Relaxed point defects in AgIn2O4 (Fd-3m)

Each is one defect in a periodic cell, named by the atoms that it adds and removes. Nearby atoms may have rearranged, and its site needn't be the most stable one. Unless it was free, the lattice is the bulk crystal's, which may come from another functional.

One O vacancy (Ag12In24O47, net moment 10 μB), relaxed in r2SCAN:
83
Lattice="9.2168 4.6084 -4.6084 13.8252 0 -13.8252 13.8252 18.4337 -13.8252" pbc="T T T"
O 30.034 18.167 -27.804
In 32.206 18.292 -27.654
Ag 28.461 19.298 -26.84
O 29.718 15.947 -25.583
In 27.557 15.996 -25.449
O 25.381 16.214 -25.304
O 27.497 18.167 -25.267
O 27.461 16.109 -23.282
O 25.478 18.191 -23.208
In 25.285 16.03 -23.145
In 27.647 18.292 -23.095
O 25.157 13.854 -22.931
O 23.086 15.873 -22.931
Ag 24.166 19.551 -22.018
Ag 24.198 10.474 -21.874
O 25.246 15.976 -20.974
O 23.16 13.887 -20.89
In 25.38 13.818 -20.772
In 23.156 16.048 -20.796
O 22.782 18.127 -20.699
O 22.894 9.199 -20.595
Ag 21.833 12.546 -19.643
O 22.756 16.098 -18.719
O 20.777 18.127 -18.694
O 20.881 9.199 -18.582
O 22.945 7.198 -18.531
In 22.975 18.275 -18.501
In 20.781 7.027 -18.379
O 18.545 15.873 -18.39
O 20.585 13.887 -18.316
In 20.68 16.048 -18.32
O 18.623 6.923 -18.23
Ag 19.602 10.474 -17.278
Ag 19.458 19.551 -17.309
O 18.545 13.854 -16.318
O 18.578 4.835 -16.238
O 20.677 6.813 -16.194
In 18.331 16.03 -16.19
O 20.502 15.976 -16.229
In 20.727 4.603 -16.134
In 18.504 6.995 -16.056
In 20.703 13.818 -16.096
O 16.172 16.214 -16.095
O 16.329 7.068 -15.955
O 18.339 9.175 -15.979
O 18.268 18.191 -15.998
Ag 17.302 12.597 -14.995
Ag 17.318 3.519 -14.941
O 16.298 9.221 -13.987
O 18.194 16.109 -14.015
O 18.333 7.176 -13.89
In 16.027 15.996 -13.919
In 13.836 4.755 -13.815
In 16.16 7.048 -13.802
O 13.854 15.831 -13.796
O 16.01 4.864 -13.661
O 13.99 6.936 -13.66
O 15.917 13.809 -13.747
Ag 15.016 10.429 -12.635
O 13.904 13.809 -11.734
O 13.99 4.864 -11.64
O 16.026 6.96 -11.624
In 16.096 13.813 -11.554
In 13.848 7.048 -11.49
O 13.663 9.221 -11.352
O 11.695 7.068 -11.321
Ag 12.709 3.519 -10.332
Ag 12.656 12.597 -10.349
O 13.761 7.176 -9.317
O 11.671 9.175 -9.312
In 9.239 4.747 -9.204
O 11.412 4.835 -9.073
In 11.595 6.995 -9.147
O 9.42 6.923 -9.028
O 9.366 4.864 -7.024
O 11.457 6.813 -6.973
In 6.916 0.242 -6.909
In 11.516 4.603 -6.924
In 9.272 7.027 -6.869
O 7.088 7.064 -6.737
Ag 8.131 3.585 -5.694
In 4.621 4.747 -4.586
O 6.801 4.864 -4.459
